Relaxed point defects in CdSiN2 (Pna21)

Each is one defect in a periodic cell, named by the atoms that it adds and removes. Nearby atoms may have rearranged, and its site needn't be the most stable one. Unless it was free, the lattice is the bulk crystal's, which may come from another functional.

Sn in place of one Cd atom (Cd15N32Si16Sn), relaxed in HSE06:
64
Lattice="-5.3795 -6.7143 5.2497 5.3795 -6.7143 5.2497 -5.3795 6.7143 5.2497" pbc="T T T"
N -2.01 2.204 2.22
Cd -0.401 -0.836 2.609
N -0.188 -3.898 4.348
N -2.864 0.518 4.321
N -3.353 -2.217 4.861
N -0.652 -1.144 4.863
Sn -5.04 -5.869 5.219
Cd 0.427 -5.894 5.226
Cd 3.108 -4.201 5.229
Si -2.335 -0.843 5.247
Cd -2.318 2.513 5.239
Si -5.068 4.124 5.24
Cd -2.247 -4.168 5.26
Si -5.041 -2.478 5.263
Si 0.352 -2.526 5.264
Cd -4.929 0.797 5.263
N 2.91 -7.281 6.946
N -2.516 -7.246 6.989
N -5.184 -2.817 6.974
N 0.213 -2.846 6.972
N -2.492 -0.538 6.954
N -5.181 3.876 6.967
N 0.691 -5.61 7.455
N -1.995 -4.502 7.498
N -4.707 1.126 7.502
N -7.399 2.215 7.495
N -2.031 2.218 7.482
N -4.676 -5.543 7.569
Cd -3.115 -9.241 7.873
Cd 2.26 -9.242 7.86
Cd -0.424 -7.547 7.883
Si -3.008 -5.864 7.923
Si 2.371 -5.901 7.857
Si -5.724 -4.185 7.902
Si -0.306 -4.234 7.88
Cd -3.095 -2.527 7.865
Cd -0.421 -0.855 7.853
Cd -5.806 -0.834 7.872
Si -3.023 0.827 7.88
Si -5.713 2.508 7.886
N -0.212 -10.505 9.554
N -2.874 -6.17 9.63
N -0.14 -4 9.598
N -5.643 -3.886 9.611
N -2.879 0.506 9.587
N -8.301 0.564 9.626
N -0.794 -1.375 10.005
N -3.347 -8.933 10.121
N -0.67 -7.819 10.141
N -8.772 -2.207 10.114
N -3.433 -2.241 10.094
N -6.092 -1.126 10.108
Si -2.354 -7.547 10.534
Cd -4.965 -5.864 10.485
Cd -2.259 -4.165 10.483
Si -5.096 -2.513 10.502
Si -2.381 -0.903 10.477
Si -7.76 -0.839 10.527
N -2.517 -7.254 12.248
N -5.202 -2.802 12.209
N -4.725 -5.565 12.766
Cd -3.103 -9.257 13.124
Si -3.036 -5.863 13.139
Si -5.736 -4.166 13.117

In in place of one Cd atom (Cd15InN32Si16, charge +1), loosely relaxed in r2SCAN:
64
Lattice="-5.3795 -6.7143 5.2497 5.3795 -6.7143 5.2497 -5.3795 6.7143 5.2497" pbc="T T T"
N -2.014 2.216 2.238
Cd -0.42 -0.847 2.652
N -0.189 -3.892 4.345
N -2.892 0.54 4.353
N -3.37 -2.217 4.86
N -0.681 -1.141 4.875
In -4.937 -5.874 5.217
Cd 0.414 -5.879 5.247
Cd -2.244 -4.16 5.245
Cd 3.058 -4.166 5.249
Cd -4.98 0.84 5.235
Cd -2.272 2.522 5.24
Si -5.041 -2.522 5.268
Si 0.335 -2.516 5.26
Si -2.365 -0.836 5.263
Si -5.031 4.208 5.268
N -2.496 -7.253 6.969
N 2.895 -7.24 6.98
N -5.181 -2.822 6.972
N 0.2 -2.826 6.97
N -2.504 -0.534 6.976
N -5.193 3.901 6.972
N -4.71 -5.576 7.391
N 0.67 -5.568 7.497
N -2.019 -4.498 7.486
N -4.706 1.146 7.485
N -7.401 2.208 7.506
N -2.014 2.22 7.493
Cd -0.427 -0.856 7.833
Cd -3.103 -9.239 7.865
Cd 2.285 -9.234 7.864
Cd -0.401 -7.547 7.864
Si -3.019 -5.876 7.873
Si 2.35 -5.87 7.892
Si -5.72 -4.19 7.876
Si -0.339 -4.191 7.889
Cd -3.1 -2.523 7.874
Cd -5.781 -0.827 7.857
Si -3.028 0.844 7.886
Si -5.716 2.519 7.882
N -0.171 -10.675 9.631
N -2.903 -6.178 9.584
N -5.549 -3.899 9.585
N -0.211 -3.858 9.598
N -8.334 0.536 9.629
N -2.87 0.55 9.601
N -3.37 -8.921 10.108
N -0.683 -7.879 10.103
N -8.736 -2.214 10.114
N -3.342 -2.199 10.123
N -6.051 -1.142 10.108
N -0.62 -1.054 10.138
Si -2.358 -7.55 10.505
Cd -4.978 -5.885 10.501
Cd -2.283 -4.193 10.498
Si -5.029 -2.518 10.508
Si -7.722 -0.853 10.518
Si -2.348 -0.816 10.522
N -2.495 -7.245 12.222
N -5.18 -2.833 12.224
N -4.718 -5.588 12.764
Cd -3.097 -9.236 13.116
Si -3.033 -5.877 13.131
Si -5.719 -4.204 13.13

In in place of one Cd atom (Cd15InN32Si16, charge -1), loosely relaxed in r2SCAN:
64
Lattice="-5.3795 -6.7143 5.2497 5.3795 -6.7143 5.2497 -5.3795 6.7143 5.2497" pbc="T T T"
N -2.013 2.201 2.222
Cd -0.382 -0.808 2.563
N -0.183 -3.879 4.336
N -2.86 0.506 4.309
N -0.639 -1.141 4.845
N -3.343 -2.218 4.86
Cd 0.406 -5.883 5.213
Cd 3.138 -4.229 5.226
Si -2.319 -0.847 5.238
Cd -2.351 2.521 5.233
Si -5.071 4.143 5.229
In -5.035 -5.899 5.259
Cd -2.269 -4.183 5.252
Si -5.032 -2.496 5.256
Si 0.365 -2.517 5.256
Cd -4.933 0.798 5.257
N 2.895 -7.278 6.931
N -2.481 -0.53 6.942
N -2.514 -7.222 6.984
N -5.181 -2.826 6.97
N 0.218 -2.835 6.964
N -5.169 3.884 6.956
N 0.693 -5.598 7.442
N -1.983 -4.496 7.499
N -4.706 1.14 7.492
N -7.388 2.224 7.47
N -2.024 2.206 7.476
N -4.669 -5.52 7.667
Cd -3.094 -9.232 7.867
Cd 2.264 -9.243 7.853
Cd -0.418 -7.545 7.884
Si 2.367 -5.901 7.851
Si -3.006 -5.85 7.934
Si -5.726 -4.182 7.914
Si -0.296 -4.22 7.875
Cd -3.075 -2.518 7.86
Cd -5.799 -0.832 7.874
Cd -0.386 -0.813 7.859
Si -3.026 0.826 7.87
Si -5.711 2.523 7.878
N -0.22 -10.491 9.536
N -2.827 -6.167 9.632
N -0.107 -3.993 9.588
N -5.684 -3.853 9.618
N -2.899 0.495 9.571
N -8.242 0.576 9.587
N -0.837 -1.41 9.971
N -3.33 -8.927 10.117
N -0.652 -7.828 10.149
N -8.781 -2.173 10.105
N -3.462 -2.237 10.087
N -6.097 -1.12 10.112
Cd -4.955 -5.846 10.442
Si -2.333 -7.543 10.535
Cd -2.255 -4.14 10.468
Si -5.115 -2.504 10.511
Si -2.397 -0.907 10.464
Si -7.766 -0.805 10.514
N -2.513 -7.25 12.239
N -5.21 -2.797 12.21
N -4.703 -5.542 12.724
Cd -3.089 -9.251 13.118
Si -3.023 -5.855 13.131
Si -5.728 -4.164 13.12

In in place of one Cd atom (Cd15InN32Si16, atomic moments summing to 0.6 μB), loosely relaxed in r2SCAN:
64
Lattice="-5.3795 -6.7143 5.2497 5.3795 -6.7143 5.2497 -5.3795 6.7143 5.2497" pbc="T T T"
N -2.011 2.214 2.243
Cd -0.412 -0.837 2.636
N -0.189 -3.887 4.346
N -2.885 0.535 4.346
N -3.368 -2.21 4.862
N -0.678 -1.144 4.871
In -4.962 -5.878 5.228
Cd 0.411 -5.881 5.245
Cd -2.256 -4.168 5.246
Cd 3.08 -4.177 5.246
Cd -4.974 0.834 5.24
Cd -2.282 2.523 5.238
Si -5.041 -2.513 5.265
Si 0.338 -2.516 5.262
Si -2.358 -0.835 5.261
Si -5.039 4.193 5.267
N -2.494 -7.247 6.973
N 2.888 -7.245 6.973
N -5.182 -2.818 6.971
N 0.201 -2.826 6.97
N -2.5 -0.531 6.97
N -5.188 3.892 6.973
N -4.696 -5.562 7.443
N 0.68 -5.567 7.492
N -2.007 -4.5 7.492
N -4.701 1.149 7.489
N -7.395 2.207 7.504
N -2.013 2.213 7.488
Cd -0.417 -0.844 7.844
Cd -3.098 -9.239 7.867
Cd 2.283 -9.238 7.864
Cd -0.399 -7.545 7.869
Si -3.012 -5.872 7.885
Si 2.356 -5.873 7.888
Si -5.718 -4.186 7.883
Si -0.33 -4.194 7.889
Cd -3.095 -2.523 7.87
Cd -5.786 -0.824 7.861
Si -3.026 0.84 7.885
Si -5.713 2.517 7.887
N -0.179 -10.629 9.607
N -2.889 -6.178 9.593
N -5.567 -3.89 9.589
N -0.197 -3.88 9.598
N -8.32 0.536 9.621
N -2.88 0.536 9.596
N -3.367 -8.92 10.113
N -0.681 -7.867 10.113
N -8.746 -2.21 10.12
N -3.364 -2.205 10.117
N -6.064 -1.143 10.109
N -0.659 -1.119 10.117
Si -2.357 -7.55 10.511
Cd -4.975 -5.88 10.49
Cd -2.281 -4.185 10.496
Si -5.044 -2.515 10.506
Si -7.732 -0.847 10.52
Si -2.36 -0.832 10.514
N -2.502 -7.244 12.224
N -5.184 -2.826 12.216
N -4.71 -5.571 12.75
Cd -3.095 -9.238 13.12
Si -3.031 -5.874 13.133
Si -5.719 -4.193 13.125

In in place of one Cd atom (Cd15InN32Si16, charge +1), loosely relaxed in HSE06:
64
Lattice="-5.3795 -6.7143 5.2497 5.3795 -6.7143 5.2497 -5.3795 6.7143 5.2497" pbc="T T T"
N -2.016 2.223 2.24
Cd -0.429 -0.845 2.649
N -0.191 -3.897 4.347
N -2.891 0.547 4.356
N -3.367 -2.219 4.857
N -0.68 -1.136 4.873
In -4.939 -5.881 5.224
Cd -2.238 -4.159 5.246
Cd -4.97 0.839 5.237
Cd -2.259 2.523 5.242
Cd 0.421 -5.88 5.251
Cd 3.066 -4.167 5.251
Si -5.04 -2.517 5.267
Si 0.332 -2.516 5.259
Si -2.366 -0.834 5.261
Si -5.03 4.204 5.266
N -2.493 -7.258 6.969
N 2.891 -7.243 6.982
N -5.18 -2.814 6.972
N 0.198 -2.818 6.971
N -2.502 -0.538 6.976
N -5.196 3.903 6.972
N -4.705 -5.575 7.401
N 0.672 -5.571 7.5
N -2.019 -4.491 7.486
N -4.705 1.143 7.484
N -7.4 2.213 7.506
N -2.017 2.227 7.494
Cd -0.433 -0.852 7.836
Cd -3.113 -9.239 7.865
Cd 2.278 -9.234 7.863
Cd -0.409 -7.544 7.863
Si -3.01 -5.877 7.872
Si 2.354 -5.868 7.893
Si -5.72 -4.184 7.873
Si -0.337 -4.19 7.885
Cd -3.109 -2.522 7.874
Cd -5.786 -0.826 7.856
Si -3.025 0.845 7.884
Si -5.714 2.517 7.883
N -0.17 -10.672 9.627
N -2.905 -6.175 9.587
N -5.545 -3.906 9.585
N -0.218 -3.863 9.597
N -8.331 0.534 9.628
N -2.879 0.556 9.602
N -3.371 -8.929 10.108
N -0.685 -7.876 10.099
N -8.734 -2.224 10.115
N -3.341 -2.209 10.12
N -6.047 -1.136 10.104
N -0.633 -1.064 10.138
Si -2.363 -7.555 10.503
Cd -4.968 -5.886 10.507
Cd -2.278 -4.196 10.501
Si -5.03 -2.518 10.506
Si -7.72 -0.86 10.518
Si -2.362 -0.814 10.521
N -2.491 -7.25 12.223
N -5.178 -2.826 12.225
N -4.715 -5.591 12.761
Cd -3.106 -9.236 13.118
Si -3.029 -5.877 13.126
Si -5.717 -4.206 13.122

In in place of one Cd atom (Cd15InN32Si16, atomic moments summing to 0.6 μB), relaxed in HSE06:
64
Lattice="-5.3795 -6.7143 5.2497 5.3795 -6.7143 5.2497 -5.3795 6.7143 5.2497" pbc="T T T"
N -2.009 2.218 2.244
Cd -0.423 -0.837 2.635
N -0.19 -3.892 4.347
N -2.884 0.54 4.349
N -3.367 -2.215 4.859
N -0.678 -1.139 4.87
In -4.961 -5.881 5.233
Cd 0.421 -5.882 5.247
Cd -2.246 -4.165 5.246
Cd 3.088 -4.177 5.247
Cd -4.965 0.833 5.24
Cd -2.272 2.525 5.24
Si -5.042 -2.507 5.263
Si 0.334 -2.515 5.26
Si -2.361 -0.836 5.259
Si -5.043 4.192 5.266
N -2.496 -7.248 6.971
N 2.887 -7.247 6.974
N -5.182 -2.816 6.97
N 0.199 -2.82 6.97
N -2.499 -0.535 6.969
N -5.19 3.896 6.974
N -4.691 -5.564 7.444
N 0.68 -5.571 7.493
N -2.007 -4.492 7.49
N -4.699 1.143 7.488
N -7.392 2.211 7.508
N -2.013 2.221 7.492
Cd -0.426 -0.841 7.846
Cd -3.109 -9.239 7.867
Cd 2.275 -9.238 7.863
Cd -0.409 -7.542 7.867
Si -3.005 -5.87 7.886
Si 2.359 -5.871 7.888
Si -5.715 -4.185 7.882
Si -0.327 -4.194 7.885
Cd -3.104 -2.521 7.87
Cd -5.791 -0.825 7.859
Si -3.021 0.841 7.884
Si -5.708 2.515 7.886
N -0.174 -10.631 9.606
N -2.891 -6.175 9.595
N -5.564 -3.895 9.591
N -0.201 -3.884 9.597
N -8.324 0.535 9.622
N -2.883 0.541 9.597
N -3.369 -8.928 10.112
N -0.685 -7.863 10.109
N -8.748 -2.216 10.12
N -3.363 -2.212 10.116
N -6.06 -1.137 10.105
N -0.663 -1.115 10.12
Si -2.363 -7.553 10.51
Cd -4.966 -5.881 10.496
Cd -2.274 -4.186 10.499
Si -5.045 -2.514 10.506
Si -7.731 -0.854 10.518
Si -2.367 -0.831 10.514
N -2.5 -7.25 12.226
N -5.185 -2.82 12.219
N -4.707 -5.576 12.751
Cd -3.105 -9.241 13.12
Si -3.027 -5.874 13.129
Si -5.715 -4.196 13.121

In in place of one Cd atom (Cd15InN32Si16, charge -1), relaxed in HSE06:
64
Lattice="-5.3795 -6.7143 5.2497 5.3795 -6.7143 5.2497 -5.3795 6.7143 5.2497" pbc="T T T"
N -2.015 2.21 2.229
Cd -0.391 -0.801 2.551
N -0.184 -3.885 4.336
N -2.863 0.514 4.313
N -0.642 -1.14 4.838
N -3.342 -2.217 4.86
Cd 0.415 -5.884 5.217
Cd 3.151 -4.233 5.227
Si -2.321 -0.842 5.237
Cd -2.341 2.523 5.236
Si -5.071 4.137 5.228
In -5.036 -5.902 5.26
Cd -2.26 -4.18 5.252
Si -5.032 -2.492 5.256
Si 0.362 -2.516 5.251
Cd -4.929 0.794 5.256
N 2.886 -7.281 6.936
N -2.482 -0.531 6.943
N -2.508 -7.224 6.985
N -5.183 -2.813 6.973
N 0.217 -2.831 6.96
N -5.169 3.882 6.957
N 0.692 -5.597 7.444
N -1.984 -4.49 7.498
N -4.708 1.135 7.489
N -7.39 2.227 7.468
N -2.028 2.213 7.478
N -4.663 -5.514 7.673
Cd -3.104 -9.23 7.866
Cd 2.259 -9.242 7.855
Cd -0.423 -7.54 7.88
Si 2.369 -5.897 7.852
Si -3.001 -5.849 7.935
Si -5.723 -4.176 7.914
Si -0.297 -4.218 7.872
Cd -3.087 -2.517 7.863
Cd -5.805 -0.831 7.877
Cd -0.398 -0.815 7.864
Si -3.026 0.827 7.871
Si -5.711 2.52 7.876
N -0.211 -10.497 9.538
N -2.829 -6.166 9.636
N -0.107 -4.001 9.587
N -5.68 -3.861 9.623
N -2.905 0.497 9.574
N -8.238 0.578 9.586
N -0.844 -1.428 9.966
N -3.331 -8.935 10.115
N -0.652 -7.825 10.141
N -8.779 -2.18 10.108
N -3.456 -2.238 10.089
N -6.094 -1.116 10.113
Cd -4.949 -5.852 10.446
Si -2.335 -7.55 10.532
Cd -2.246 -4.141 10.466
Si -5.112 -2.503 10.508
Si -2.393 -0.904 10.466
Si -7.766 -0.809 10.515
N -2.507 -7.254 12.238
N -5.21 -2.793 12.212
N -4.704 -5.545 12.72
Cd -3.099 -9.249 13.12
Si -3.023 -5.856 13.125
Si -5.727 -4.168 13.116

S in place of one Si atom (Cd16N32SSi15), loosely relaxed in r2SCAN:
64
Lattice="-5.3795 -6.7143 5.2497 5.3795 -6.7143 5.2497 -5.3795 6.7143 5.2497" pbc="T T T"
N -2.059 2.193 2.243
Cd -0.414 -0.842 2.654
N -0.072 -3.896 4.322
N -2.838 0.493 4.338
N -2.703 -2.342 4.705
N -0.426 -0.965 4.928
Cd -4.979 -5.878 5.245
Cd 0.428 -5.883 5.248
Si -2.157 -0.869 5.213
Cd -4.907 0.789 5.225
Cd -2.287 2.502 5.23
Cd -2.186 -4.277 5.275
Cd 2.949 -4.241 5.275
S -5.234 -2.476 5.272
Si 0.356 -2.495 5.261
Si -5.027 4.193 5.263
N 2.902 -7.247 6.929
N -5.372 -2.791 6.914
N -2.451 -0.538 6.93
N -2.505 -7.249 6.996
N 0.192 -2.844 6.969
N -5.18 3.898 6.969
N 0.667 -5.599 7.509
N -4.708 -5.537 7.475
N -2.015 -4.504 7.535
N -4.682 1.13 7.452
N -7.353 2.173 7.477
N -2.014 2.226 7.485
Cd -3.12 -2.517 7.744
Cd -0.386 -0.831 7.846
Cd -3.117 -9.241 7.89
Cd 2.31 -9.247 7.878
Cd -0.416 -7.54 7.866
Si -3.034 -5.865 7.903
Si 2.353 -5.919 7.885
Si -5.776 -4.223 7.873
Si -0.333 -4.206 7.9
Cd -5.829 -0.767 7.889
Si -3.003 0.819 7.852
Si -5.687 2.514 7.881
N -2.872 -6.163 9.612
N -0.157 -3.909 9.608
N -5.59 -3.838 9.558
N -8.272 0.522 9.627
N -2.876 0.504 9.558
N -0.371 -10.539 9.683
N -3.346 -8.953 10.131
N -0.797 -7.874 10.138
N -8.724 -2.224 10.131
N -3.359 -2.222 10.062
N -0.654 -1.152 10.092
N -6.05 -1.121 10.123
Cd -2.239 -4.165 10.495
Si -5.031 -2.492 10.496
Si -2.337 -0.854 10.48
Si -7.734 -0.845 10.535
Si -2.47 -7.54 10.555
Cd -4.904 -5.728 10.562
N -5.177 -2.797 12.224
N -2.563 -7.247 12.259
N -4.71 -5.505 12.85
Cd -3.118 -9.25 13.139
Si -3.026 -5.847 13.176
Si -5.74 -4.141 13.152

S in place of one Si atom (Cd16N32SSi15, charge +1, atomic moments summing to 0.8 μB), loosely relaxed in r2SCAN:
64
Lattice="-5.3795 -6.7143 5.2497 5.3795 -6.7143 5.2497 -5.3795 6.7143 5.2497" pbc="T T T"
N -2.037 2.203 2.236
Cd -0.402 -0.834 2.627
N -0.146 -3.89 4.339
N -2.861 0.524 4.347
N -2.965 -2.301 4.764
N -0.542 -1.055 4.889
Cd -4.961 -5.902 5.247
Cd 0.421 -5.881 5.247
Si -2.234 -0.822 5.246
Cd -4.924 0.832 5.24
Cd -2.271 2.525 5.24
Cd -2.21 -4.266 5.274
Cd 2.985 -4.232 5.268
S -5.189 -2.5 5.274
Si 0.352 -2.513 5.267
Si -5.03 4.195 5.266
N -5.302 -2.802 6.884
N -2.486 -7.249 6.986
N 2.899 -7.247 6.952
N 0.196 -2.832 6.975
N -2.475 -0.532 6.953
N -5.18 3.899 6.975
N -4.695 -5.55 7.475
N 0.672 -5.583 7.503
N -2.015 -4.497 7.523
N -4.686 1.142 7.47
N -7.369 2.191 7.481
N -2.004 2.232 7.505
Cd 2.322 -9.247 7.839
Cd -0.397 -7.533 7.843
Cd -3.087 -2.516 7.812
Cd -3.11 -9.231 7.873
Si -3.019 -5.874 7.896
Si 2.354 -5.898 7.885
Si -5.752 -4.23 7.868
Si -0.332 -4.197 7.901
Cd -5.807 -0.773 7.892
Cd -0.391 -0.831 7.861
Si -3.008 0.837 7.874
Si -5.7 2.52 7.884
N -2.859 -6.187 9.607
N -5.567 -3.854 9.553
N -0.173 -3.9 9.608
N -8.266 0.525 9.614
N -2.875 0.522 9.58
N -0.284 -10.531 9.677
N -3.351 -8.955 10.124
N -0.729 -7.911 10.135
N -8.727 -2.221 10.129
N -3.352 -2.215 10.079
N -6.045 -1.131 10.113
N -0.658 -1.146 10.102
Si -2.433 -7.562 10.546
Cd -4.928 -5.8 10.527
Cd -2.254 -4.179 10.491
Si -5.025 -2.499 10.492
Si -7.727 -0.845 10.523
Si -2.337 -0.844 10.496
N -2.525 -7.251 12.245
N -5.169 -2.799 12.219
N -4.708 -5.525 12.816
Cd -3.112 -9.246 13.143
Si -5.721 -4.15 13.131
Si -3.021 -5.858 13.16

S in place of one Si atom (Cd40N80SSi39, charge +2), relaxed in r2SCAN:
160
Lattice="0 13.4287 0 5.3795 6.7143 -10.4993 -10.7589 6.7143 -5.2497" pbc="T T T"
N -5.187 17.336 -14.165
N -2.49 12.889 -14.028
N -2.533 19.583 -14.017
N -5.176 24.037 -14.027
N -4.695 14.586 -13.545
N -2.015 15.643 -13.517
N -4.709 21.291 -13.516
N -2.014 22.338 -13.521
Si -5.73 15.916 -13.156
Cd -3.091 10.894 -13.127
Cd -5.785 12.587 -13.121
Cd -0.41 12.591 -13.133
Si -3.019 14.259 -13.116
Si -0.324 15.943 -13.103
Cd -3.042 17.604 -13.091
Cd -5.773 19.349 -13.091
Cd -0.398 19.318 -13.131
Si -3.032 20.98 -13.105
Si -5.717 22.673 -13.109
Si -0.338 22.659 -13.117
N -5.565 16.295 -11.476
N -0.198 9.534 -11.405
N 2.584 13.927 -11.405
N -2.894 13.967 -11.406
N -0.197 16.241 -11.392
N -2.892 20.677 -11.399
N 2.486 20.671 -11.398
N -5.576 22.971 -11.398
N -3.356 11.216 -10.885
N 2.027 11.198 -10.887
N -6.042 12.296 -10.88
N -0.663 12.292 -10.888
N -3.359 17.929 -10.891
N 2.014 17.926 -10.887
N -6.05 19.011 -10.886
N -0.677 18.991 -10.891
Cd -2.285 9.241 -10.503
Cd 3.014 9.21 -10.507
Si -5.036 10.914 -10.483
Si 0.33 10.906 -10.489
Si -7.725 12.6 -10.492
Si -2.349 12.594 -10.488
Si 3.016 12.554 -10.463
Cd -4.973 14.284 -10.519
Cd 0.433 14.256 -10.514
Cd -2.276 15.943 -10.486
Cd -7.651 15.961 -10.507
Cd 3.089 15.959 -10.502
Si -5.04 17.634 -10.502
Si 0.337 17.618 -10.482
Si -7.737 19.309 -10.486
Si -2.353 19.307 -10.483
Si 3.023 19.297 -10.485
Cd -4.967 20.991 -10.487
Cd 0.382 20.965 -10.503
Cd -7.657 22.663 -10.517
N 2.896 6.178 -8.774
N -5.181 10.607 -8.769
N 0.204 10.608 -8.778
N -7.873 12.895 -8.773
N -2.489 12.895 -8.776
N 2.929 12.88 -8.768
N -5.188 17.311 -8.796
N 0.202 17.318 -8.769
N -7.881 19.617 -8.777
N -2.492 19.603 -8.774
N -4.708 7.855 -8.253
N 0.676 7.861 -8.262
N -7.399 8.932 -8.252
N -2.018 8.926 -8.263
N 3.363 8.932 -8.294
N -4.708 14.571 -8.274
N 0.683 14.564 -8.269
N -7.399 15.638 -8.261
N 3.367 15.639 -8.26
N -2.012 15.64 -8.25
Si -3.025 7.55 -7.862
Si 2.353 7.548 -7.868
Si -5.712 9.232 -7.859
Si -0.34 9.236 -7.865
Cd -8.435 10.898 -7.945
Cd -3.091 10.904 -7.881
Cd 2.269 10.902 -7.861
Cd -5.775 12.603 -7.886
Cd -0.411 12.598 -7.881
Si -8.414 14.269 -7.87
Si -3.028 14.266 -7.864
Si 2.358 14.266 -7.863
Si -5.718 15.945 -7.87
Si -0.329 15.942 -7.858
Cd -8.476 17.618 -7.885
Cd -3.098 17.613 -7.884
Cd 2.284 17.615 -7.879
Cd -5.785 19.304 -7.887
Cd -0.404 19.309 -7.883
Si -8.402 20.983 -7.852
N 2.504 7.263 -6.154
N -0.205 9.543 -6.154
N -8.31 13.949 -6.153
N 2.485 13.962 -6.151
N -5.58 16.246 -6.157
N -8.271 7.242 -6.144
N -2.884 7.248 -6.15
N -5.589 9.521 -6.14
N -2.908 13.97 -6.145
N -0.191 16.241 -6.138
N 2.026 4.505 -5.63
N -0.665 5.57 -5.636
N -8.897 11.192 -5.623
N -3.388 11.228 -5.636
N 2.019 11.214 -5.633
N -6.136 12.234 -5.644
N -0.678 12.291 -5.635
N -8.743 17.926 -5.639
N -3.357 17.922 -5.636
N -6.048 18.997 -5.642
Cd -10.342 7.487 -5.258
Cd 0.407 7.558 -5.277
Cd -2.292 9.248 -5.261
Cd -4.997 14.243 -5.265
Cd -2.285 15.949 -5.251
Cd -7.656 15.96 -5.26
Si 0.345 4.198 -5.246
Si -2.348 5.872 -5.246
Cd -4.955 7.532 -5.246
Cd -7.638 9.194 -5.246
S -10.441 10.9 -5.244
Si -5.062 10.899 -5.232
Si 0.332 10.913 -5.24
Si -7.778 12.614 -5.218
Si -2.363 12.596 -5.239
Cd -10.35 14.315 -5.243
Cd 0.404 14.255 -5.239
Si -10.422 17.623 -5.24
Si -5.041 17.619 -5.245
Si -7.725 19.292 -5.238
N 0.213 3.918 -3.513
N -2.477 6.172 -3.529
N -5.185 10.607 -3.519
N 0.2 10.613 -3.528
N -2.485 12.904 -3.527
N -5.187 17.317 -3.532
N -4.694 7.848 -2.986
N 0.669 7.867 -3.018
N -2.017 8.93 -3.014
N -4.703 14.572 -3.022
N -2.006 15.663 -2.954
N 0.666 14.602 -2.947
Cd -0.385 5.918 -2.687
Si -0.331 2.556 -2.63
Cd -3.115 4.203 -2.649
Si -3.005 7.545 -2.616
Si -0.341 9.244 -2.62
Cd -3.093 10.906 -2.635
Cd -0.411 12.594 -2.64
Si -3.025 14.265 -2.609
N -0.209 9.542 -0.906
N -0.175 2.917 -0.824
N -0.597 5.467 -0.368
N -0.678 12.279 -0.395

S in place of one Si atom (Cd16N32SSi15, charge +2), loosely relaxed in HSE06:
64
Lattice="-5.3795 -6.7143 5.2497 5.3795 -6.7143 5.2497 -5.3795 6.7143 5.2497" pbc="T T T"
N -2.011 2.218 2.223
Cd -0.424 -0.839 2.628
N -0.218 -3.898 4.363
N -2.91 0.544 4.358
N -3.524 -2.225 4.884
N -0.74 -1.167 4.87
Cd 0.415 -5.882 5.249
Cd -4.945 -5.937 5.259
Cd -2.254 -4.239 5.257
Cd 3.034 -4.203 5.255
S -5.063 -2.526 5.256
Si 0.309 -2.525 5.275
Si -2.395 -0.802 5.291
Cd -4.947 0.895 5.262
Cd -2.247 2.54 5.251
Si -5.047 4.199 5.269
N -5.186 -2.815 6.831
N -2.47 -7.258 6.974
N 2.881 -7.254 6.986
N 0.192 -2.807 6.988
N -2.53 -0.543 6.991
N -5.19 3.902 6.984
N -4.686 -5.581 7.482
N 0.671 -5.565 7.497
N -2.024 -4.486 7.489
N -4.7 1.154 7.492
N -7.4 2.221 7.501
N -1.995 2.231 7.535
Cd 2.3 -9.25 7.808
Cd -0.391 -7.522 7.818
Si -5.719 -4.237 7.85
Cd -3.12 -9.228 7.857
Si -3.002 -5.887 7.885
Si 2.35 -5.872 7.887
Si -0.336 -4.186 7.893
Cd -3.055 -2.526 7.907
Cd -5.786 -0.787 7.892
Cd -0.421 -0.824 7.873
Si -3.024 0.852 7.906
Si -5.718 2.528 7.895
N -5.545 -3.871 9.541
N -2.822 -6.216 9.6
N -0.21 -3.887 9.605
N -8.274 0.527 9.602
N -2.879 0.547 9.614
N -0.158 -10.51 9.669
N -3.379 -8.947 10.118
N -0.604 -7.963 10.14
N -8.738 -2.23 10.126
N -3.352 -2.214 10.112
N -6.047 -1.138 10.097
N -0.672 -1.135 10.114
Si -2.376 -7.596 10.537
Cd -4.953 -5.888 10.48
Cd -2.27 -4.198 10.499
Si -5.031 -2.506 10.489
Si -7.729 -0.852 10.509
Si -2.348 -0.834 10.519
N -2.469 -7.259 12.23
N -5.174 -2.802 12.214
N -4.706 -5.556 12.77
Cd -3.12 -9.241 13.143
Si -3.018 -5.875 13.143
Si -5.699 -4.166 13.109

S in place of one Si atom (Cd16N32SSi15, charge +1, atomic moments summing to 0.8 μB), loosely relaxed in HSE06:
64
Lattice="-5.3795 -6.7143 5.2497 5.3795 -6.7143 5.2497 -5.3795 6.7143 5.2497" pbc="T T T"
N -2.045 2.207 2.238
Cd -0.42 -0.833 2.629
N -0.157 -3.898 4.342
N -2.87 0.531 4.35
N -2.972 -2.298 4.766
N -0.556 -1.057 4.888
Si -2.247 -0.818 5.249
Cd -4.925 0.828 5.245
Cd -2.275 2.529 5.245
Cd -4.966 -5.904 5.25
Cd 0.416 -5.887 5.252
Cd -2.213 -4.265 5.275
Cd 2.983 -4.233 5.272
S -5.187 -2.498 5.272
Si 0.337 -2.516 5.268
Si -5.045 4.194 5.268
N -5.313 -2.801 6.872
N -2.499 -7.253 6.987
N 2.889 -7.253 6.955
N 0.184 -2.832 6.979
N -2.482 -0.534 6.959
N -5.19 3.9 6.979
N -4.705 -5.553 7.476
N 0.663 -5.593 7.506
N -2.025 -4.495 7.525
N -4.696 1.133 7.474
N -7.379 2.194 7.482
N -2.012 2.236 7.509
Cd 2.307 -9.25 7.843
Cd -0.417 -7.535 7.842
Cd -3.104 -2.517 7.812
Cd -3.128 -9.232 7.876
Si -3.028 -5.874 7.898
Si 2.348 -5.898 7.886
Si -5.759 -4.228 7.867
Si -0.339 -4.203 7.901
Cd -5.831 -0.775 7.895
Cd -0.41 -0.833 7.866
Si -3.014 0.838 7.878
Si -5.708 2.516 7.883
N -2.872 -6.189 9.611
N -5.578 -3.86 9.557
N -0.183 -3.906 9.612
N -8.278 0.529 9.616
N -2.888 0.525 9.586
N -0.293 -10.521 9.688
N -3.365 -8.964 10.125
N -0.738 -7.924 10.142
N -8.741 -2.225 10.13
N -3.366 -2.223 10.079
N -6.057 -1.13 10.115
N -0.671 -1.144 10.106
Si -2.444 -7.57 10.545
Cd -4.933 -5.805 10.529
Cd -2.257 -4.181 10.492
Si -5.039 -2.502 10.495
Si -7.741 -0.846 10.523
Si -2.353 -0.849 10.496
N -2.537 -7.256 12.245
N -5.178 -2.8 12.225
N -4.72 -5.53 12.818
Cd -3.131 -9.247 13.145
Si -5.728 -4.151 13.138
Si -3.031 -5.859 13.159
